Relaxed point defects in Ti4Ni3Pd9 (Amm2)

Each is one defect in a periodic cell, named by the atoms that it adds and removes. Nearby atoms may have rearranged, and its site needn't be the most stable one. Unless it was free, the lattice is the bulk crystal's, which may come from another functional.

One Ni vacancy (Ni8Pd27Ti12), relaxed in r2SCAN:
47
Lattice="0 0 9.3537 0 -8.1405 -4.6768 8.8057 2.7135 4.6768" pbc="T T T"
Pd 2.149 -6.774 -2.315
Ni 0.003 -5.433 -1.59
Pd 4.404 -4.05 -0.756
Ti 2.165 -5.419 -0.028
Ti 6.628 -5.431 -0.022
Ni 2.216 -2.739 0.016
Pd 0.017 -6.812 0.699
Ti 4.403 -2.71 1.507
Pd 4.395 -5.433 1.574
Pd 4.391 0.001 1.592
Pd 2.157 -6.794 2.364
Pd 2.152 -4.06 2.363
Pd 6.652 -4.061 2.359
Pd 2.149 -1.366 2.363
Pd 6.649 -1.363 2.362
Ni 0.003 -2.706 3.088
Ti 0.011 0.001 3.168
Ti 8.805 0.003 3.159
Pd 4.402 -6.761 3.927
Pd 4.404 -4.091 3.921
Pd 4.386 -1.328 3.944
Pd 4.383 1.327 3.943
Ti 2.168 -2.722 4.65
Ni 2.214 -5.403 4.692
Ni 6.594 -5.429 4.685
Ti 6.636 -2.714 4.652
Ni 6.587 0 4.697
Pd -0.001 -6.76 5.394
Pd 0 -4.094 5.4
Pd 0.021 -1.328 5.376
Pd 8.803 -1.333 5.401
Pd 8.804 1.332 5.395
Ti 4.405 -5.429 6.182
Ti 4.405 -0.001 6.175
Pd 4.398 -2.71 6.252
Pd 2.154 -4.081 7.039
Pd 6.655 -4.085 7.035
Pd 2.158 -1.348 7.041
Pd 6.647 -1.346 7.04
Pd 6.649 1.347 7.038
Ni 0.015 -0.002 7.739
Ti 8.804 -2.72 7.834
Pd 4.403 -1.38 8.605
Ti 2.169 -0.001 9.329
Ti 6.643 0.004 9.331
Ni 6.593 -2.714 9.367
Pd 6.653 1.366 11.713
